Relaxed structures from a DFT study of CH3C(CH2)NC(CH3)NCCH2 adsorbed on Ni-terminated δ-Ni2Si(100) (axes b < a < c)

They can include metastable forms and reference structures, such as a clean host or a free molecule. Learned potentials proposed many of the starting structures, and made any amorphous part.

A slab (C7H10N2Ni48Si24), relaxed in rev-vdW-DF2 with the first 32 atoms held:
91
Lattice="10.2355 0 0 -0.551 10.2207 0 0 0 25" pbc="T T F"
Ni 0.311 1.679 6
Ni 7.85 4.234 6
Ni 5.154 6.789 6
Ni 2.457 9.344 6
Ni 4.737 0.949 6.646
Ni 2.041 3.504 6.646
Ni 9.58 6.059 6.646
Ni 6.883 8.614 6.646
Si 9.008 0.055 6.872
Si 6.311 2.61 6.872
Si 3.615 5.165 6.872
Si 0.918 7.72 6.872
Si 2.542 1.332 7.232
Si -0.155 3.887 7.232
Si 7.384 6.443 7.232
Si 4.687 8.998 7.232
Ni 8.507 2.226 7.459
Ni 5.81 4.782 7.459
Ni 3.114 7.337 7.459
Ni 0.417 9.892 7.459
Ni 6.777 0.401 8.104
Ni 4.081 2.956 8.104
Ni 1.384 5.511 8.104
Ni 8.923 8.067 8.104
Ni 0.762 2.154 8.508
Ni 8.3 4.709 8.508
Ni 5.604 7.264 8.508
Ni 2.907 9.819 8.508
Ni 9.268 0.329 9.154
Ni 6.571 2.884 9.154
Ni 3.874 5.439 9.154
Ni 1.178 7.994 9.154
Si 4.995 1.202 9.24
Si 2.296 3.78 9.341
Si 9.83 6.33 9.327
Si 7.129 8.885 9.383
Si 8.75 2.481 9.777
Si 6.034 5.031 9.788
Si 3.344 7.573 9.775
Si 0.645 10.143 9.771
Ni 2.787 1.587 9.884
Ni 0.091 4.147 9.937
Ni 7.61 6.688 9.943
Ni 4.917 9.238 9.937
Ni 7.245 0.832 10.534
Ni 9.284 8.542 10.515
Ni 4.493 3.387 10.569
Ni 1.853 5.948 10.613
Ni 0.378 1.753 11.017
Ni 7.892 4.287 11.047
Ni 2.508 9.361 11.046
Ni 5.155 6.834 11.053
Ni 4.763 0.95 11.431
Ni 2.041 3.472 11.593
Ni 9.573 6.022 11.559
Ni 6.785 8.606 11.65
Si 0.851 7.692 11.941
Si 6.33 2.627 12.03
Si 2.529 1.283 12.178
Ni 8.555 2.213 12.22
Ni 5.784 4.782 12.237
Si 3.56 5.027 12.177
Ni 0.36 9.89 12.174
Si -0.125 3.907 12.295
Si 7.375 6.444 12.284
Si 4.588 8.994 12.317
Si 8.349 10.193 12.285
Ni 3.072 7.264 12.382
Ni 6.685 0.551 12.909
Ni 8.92 8.026 12.856
Ni 4.113 2.75 12.979
Ni 1.373 5.523 13.055
C 5.243 0.54 14.149
N 4.123 9.487 14.053
N 2.815 7.644 14.274
C 4.622 1.657 14.754
C 1.799 6.795 14.808
H 0.234 8.306 14.795
C 3.264 8.763 14.824
H 5.287 2.481 15.041
H 3.085 5.059 14.978
C 2.058 5.428 14.994
H 3.753 1.515 15.409
H -0.274 6.685 15.368
C 0.544 7.419 15.378
H 1.341 4.845 15.575
C 2.995 9.162 16.244
H 2.073 9.758 16.324
H 0.692 7.741 16.422
H 3.826 9.769 16.624
H 2.883 8.269 16.873

A slab (C7H10N2Ni48Si24), relaxed in rev-vdW-DF2 with the first 32 atoms held:
91
Lattice="10.2355 0 0 -0.551 10.2207 0 0 0 25" pbc="T T F"
Ni 0.311 1.679 6
Ni 7.85 4.234 6
Ni 5.154 6.789 6
Ni 2.457 9.344 6
Ni 4.737 0.949 6.646
Ni 2.041 3.504 6.646
Ni 9.58 6.059 6.646
Ni 6.883 8.614 6.646
Si 9.008 0.055 6.872
Si 6.311 2.61 6.872
Si 3.615 5.165 6.872
Si 0.918 7.72 6.872
Si 2.542 1.332 7.232
Si -0.155 3.887 7.232
Si 7.384 6.443 7.232
Si 4.687 8.998 7.232
Ni 8.507 2.226 7.459
Ni 5.81 4.782 7.459
Ni 3.114 7.337 7.459
Ni 0.417 9.892 7.459
Ni 6.777 0.401 8.104
Ni 4.081 2.956 8.104
Ni 1.384 5.511 8.104
Ni 8.923 8.067 8.104
Ni 0.762 2.154 8.508
Ni 8.3 4.709 8.508
Ni 5.604 7.264 8.508
Ni 2.907 9.819 8.508
Ni 9.268 0.329 9.154
Ni 6.571 2.884 9.154
Ni 3.874 5.439 9.154
Ni 1.178 7.994 9.154
Si 2.301 3.775 9.308
Si 9.826 6.331 9.331
Si 7.143 8.879 9.323
Si 5.005 1.228 9.397
Si 8.709 2.477 9.788
Si 6.037 5.003 9.794
Si 3.345 7.585 9.781
Si 0.651 10.136 9.78
Ni 2.78 1.583 9.928
Ni 0.081 4.133 9.905
Ni 7.613 6.685 9.932
Ni 4.924 9.243 9.921
Ni 7.207 0.782 10.524
Ni 1.778 5.971 10.517
Ni 4.493 3.389 10.584
Ni 9.353 8.498 10.578
Ni 0.294 1.723 11.049
Ni 7.919 4.327 11.026
Ni 2.54 9.418 11.028
Ni 5.195 6.811 11.052
Ni 1.984 3.472 11.522
Ni 6.894 8.529 11.55
Ni 4.724 0.963 11.65
Ni 9.542 6.073 11.576
Si 8.993 0.047 12.11
Si 3.531 5.134 12.054
Ni 8.377 2.238 12.204
Si 10.023 3.877 12.235
Ni 5.8 4.698 12.221
Ni 3.08 7.333 12.207
Si 0.863 7.652 12.222
Si 4.697 8.957 12.246
Ni 0.447 9.884 12.186
Si 2.505 1.351 12.256
Si 7.368 6.414 12.376
Si 6.16 2.394 12.744
Ni 6.813 0.26 12.865
Ni 1.364 5.45 12.857
Ni 3.86 3.031 13.024
Ni 8.956 8.145 12.976
N 5.99 4.578 14.121
N 7.463 6.277 14.214
C 5.477 3.279 14.313
C 8.514 7.117 14.739
H 7.243 8.868 14.81
C 6.832 5.268 14.86
H -0.233 5.542 14.871
C 8.265 8.486 14.88
C 4.344 2.962 15.066
H 4.133 1.917 15.3
C 9.706 6.464 15.401
H 0.324 7.155 15.403
H 8.987 9.11 15.411
H 3.869 3.718 15.698
C 7.091 4.928 16.294
H 8.03 4.359 16.389
H 9.488 6.203 16.451
H 6.276 4.31 16.686
H 7.18 5.84 16.901

A slab (C7H10N2Ni48Si24), relaxed in rev-vdW-DF2 with the first 32 atoms held:
91
Lattice="10.2355 0 0 -0.551 10.2207 0 0 0 25" pbc="T T F"
Ni 0.311 1.679 6
Ni 7.85 4.234 6
Ni 5.154 6.789 6
Ni 2.457 9.344 6
Ni 4.737 0.949 6.646
Ni 2.041 3.504 6.646
Ni 9.58 6.059 6.646
Ni 6.883 8.614 6.646
Si 9.008 0.055 6.872
Si 6.311 2.61 6.872
Si 3.615 5.165 6.872
Si 0.918 7.72 6.872
Si 2.542 1.332 7.232
Si -0.155 3.887 7.232
Si 7.384 6.443 7.232
Si 4.687 8.998 7.232
Ni 8.507 2.226 7.459
Ni 5.81 4.782 7.459
Ni 3.114 7.337 7.459
Ni 0.417 9.892 7.459
Ni 6.777 0.401 8.104
Ni 4.081 2.956 8.104
Ni 1.384 5.511 8.104
Ni 8.923 8.067 8.104
Ni 0.762 2.154 8.508
Ni 8.3 4.709 8.508
Ni 5.604 7.264 8.508
Ni 2.907 9.819 8.508
Ni 9.268 0.329 9.154
Ni 6.571 2.884 9.154
Ni 3.874 5.439 9.154
Ni 1.178 7.994 9.154
Si 4.995 1.214 9.314
Si 2.292 3.774 9.324
Si 9.821 6.335 9.344
Si 7.147 8.872 9.347
Si 8.737 2.478 9.783
Si 6.041 5.025 9.772
Si 3.353 7.584 9.775
Si 0.653 10.139 9.784
Ni 2.784 1.584 9.921
Ni 0.076 4.139 9.923
Ni 4.929 9.242 9.92
Ni 7.616 6.685 9.966
Ni 7.225 0.807 10.517
Ni 1.76 5.983 10.516
Ni 9.349 8.517 10.546
Ni 4.513 3.407 10.585
Ni 0.349 1.725 11.032
Ni 2.51 9.391 11.039
Ni 7.856 4.298 11.066
Ni 5.222 6.811 11.053
Ni 4.708 0.924 11.545
Ni 2.01 3.452 11.558
Ni 9.534 6.061 11.586
Ni 6.895 8.569 11.59
Si 6.267 2.523 12.029
Si 3.513 5.108 11.984
Si 8.965 0.003 12.243
Ni 8.492 2.208 12.205
Ni 3.105 7.318 12.188
Si 0.88 7.669 12.23
Ni 0.417 9.886 12.206
Si 2.544 1.323 12.27
Si -0.183 3.894 12.256
Ni 5.721 4.715 12.335
Si 4.703 8.971 12.251
Si 7.333 6.393 12.388
Ni 1.366 5.478 12.849
Ni 6.755 0.38 12.851
Ni 8.953 8.072 12.933
Ni 4.057 2.917 13.017
N 7.329 6.358 14.22
N 5.717 4.764 14.253
C 8.291 7.334 14.569
C 4.627 4.011 14.785
H 3.255 5.694 14.807
H 5.696 2.128 14.884
C 4.724 2.623 14.943
C 6.526 5.545 14.948
C 3.507 4.806 15.412
H 3.948 2.106 15.511
H 2.607 4.186 15.528
C 8.665 7.777 15.786
H 9.428 8.553 15.85
H 3.806 5.165 16.412
C 6.603 5.487 16.44
H 7.652 5.371 16.746
H 8.245 7.434 16.732
H 6.025 4.639 16.823
H 6.228 6.419 16.891

A slab (C7H10N2Ni48Si24), relaxed in rev-vdW-DF2 with the first 32 atoms held:
91
Lattice="10.2355 0 0 -0.551 10.2207 0 0 0 25" pbc="T T F"
Ni 0.311 1.679 6
Ni 7.85 4.234 6
Ni 5.154 6.789 6
Ni 2.457 9.344 6
Ni 4.737 0.949 6.646
Ni 2.041 3.504 6.646
Ni 9.58 6.059 6.646
Ni 6.883 8.614 6.646
Si 9.008 0.055 6.872
Si 6.311 2.61 6.872
Si 3.615 5.165 6.872
Si 0.918 7.72 6.872
Si 2.542 1.332 7.232
Si -0.155 3.887 7.232
Si 7.384 6.443 7.232
Si 4.687 8.998 7.232
Ni 8.507 2.226 7.459
Ni 5.81 4.782 7.459
Ni 3.114 7.337 7.459
Ni 0.417 9.892 7.459
Ni 6.777 0.401 8.104
Ni 4.081 2.956 8.104
Ni 1.384 5.511 8.104
Ni 8.923 8.067 8.104
Ni 0.762 2.154 8.508
Ni 8.3 4.709 8.508
Ni 5.604 7.264 8.508
Ni 2.907 9.819 8.508
Ni 9.268 0.329 9.154
Ni 6.571 2.884 9.154
Ni 3.874 5.439 9.154
Ni 1.178 7.994 9.154
Si 4.98 1.21 9.29
Si 9.846 6.324 9.348
Si 7.14 8.876 9.337
Si 2.281 3.781 9.385
Si 8.759 2.477 9.763
Si 6.039 5.042 9.77
Si 3.339 7.569 9.794
Si 0.649 10.14 9.79
Ni 2.767 1.58 9.941
Ni 7.627 6.696 9.93
Ni 4.922 9.246 9.918
Ni 0.089 4.14 9.969
Ni 7.247 0.811 10.514
Ni 4.406 3.454 10.539
Ni 9.354 8.502 10.526
Ni 1.815 5.938 10.623
Ni 7.923 4.289 11.021
Ni 5.217 6.868 11.021
Ni 0.332 1.747 11.069
Ni 2.503 9.368 11.053
Ni 4.719 0.903 11.513
Ni 9.593 6.022 11.584
Ni 6.847 8.626 11.586
Si 6.249 2.604 11.709
Ni 2.032 3.482 11.671
Ni 5.804 4.806 12.172
Ni 3.143 7.306 12.236
Si 0.898 7.675 12.216
Ni 0.418 9.887 12.217
Si 8.41 10.193 12.172
Si 2.577 1.341 12.282
Ni 8.418 2.172 12.251
Si 3.564 5.068 12.326
Si 7.406 6.444 12.267
Si 4.684 9.004 12.284
Si -0.188 3.833 12.374
Ni 8.916 8.054 12.865
Ni 6.72 0.464 12.957
Ni 4.295 2.897 12.972
Ni 1.396 5.528 13.057
N 7.926 2.559 14.077
C 6.704 1.923 14.216
N 9.78 3.855 14.191
C 5.538 2.538 14.729
C 8.694 3.35 14.819
C 0.668 4.558 14.782
H -0.306 6.491 14.801
H 1.905 2.787 14.913
C 0.631 5.945 14.937
H 4.734 1.859 15.04
H 5.63 3.468 15.306
C 1.666 3.683 15.502
H 1.401 6.436 15.537
H 2.595 4.235 15.7
C 8.401 3.666 16.253
H 7.904 4.648 16.32
H 1.251 3.352 16.471
H 7.735 2.91 16.684
H 9.324 3.725 16.844
